Relaxed crystal structures

Ca2MgRh2 (Immm), relaxed in r2SCAN:
{"group": "Immm", "cell": {"a": 4.19, "b": 5.833, "c": 8.694}, "sites": [["Ca", "4i", 0, 0, 0.2982], ["Mg", "2b", 0, 0.5, 0.5], ["Rh", "4g", 0, 0.2739, 0]]}

LiCa2Rh2 (Immm), relaxed in r2SCAN:
{"group": "Immm", "cell": {"a": 4.442, "b": 5.213, "c": 8.873}, "sites": [["Ca", "4i", 0, 0, 0.3056], ["Li", "2b", 0, 0.5, 0.5], ["Rh", "4g", 0, 0.2542, 0]]}

Ca2Rh2Hg (Immm), relaxed in r2SCAN:
{"group": "Immm", "cell": {"a": 4.455, "b": 5.675, "c": 8.48}, "sites": [["Ca", "4i", 0, 0, 0.2947], ["Hg", "2b", 0, 0.5, 0.5], ["Rh", "4g", 0, 0.2782, 0]]}

Ca2Rh2Zn (Immm), relaxed in r2SCAN:
{"group": "Immm", "cell": {"a": 4.093, "b": 5.652, "c": 8.654}, "sites": [["Ca", "4i", 0, 0, 0.2969], ["Zn", "2b", 0, 0.5, 0.5], ["Rh", "4g", 0, 0.2644, 0]]}

CaRhTe3 (P21/c), relaxed in r2SCAN:
{"group": "P2_1/c", "cell": {"a": 21.179, "b": 6.364, "c": 6.415, "beta": 96.56}, "sites": [["Rh", "2a", 0, 0, 0], ["Te", "4e", 0.038, 0.6263, 0.1414], ["Te", "4e", 0.1224, 0.3739, 0.6552], ["Rh", "4e", 0.1481, 0.5114, 0.0424], ["Te", "4e", 0.197, 0.637, 0.4147], ["Te", "4e", 0.3461, 0.498, 0.9429], ["Ca", "4e", 0.3516, 0.0003, 0.9466], ["Ca", "2d", 0.5, 0, 0.5], ["Te", "2b", 0.5, 0, 0]]}

Ca2Rh2In (Immm), relaxed in r2SCAN:
{"group": "Immm", "cell": {"a": 4.248, "b": 5.877, "c": 8.767}, "sites": [["Ca", "4i", 0, 0, 0.2959], ["In", "2b", 0, 0.5, 0.5], ["Rh", "4g", 0, 0.2812, 0]]}
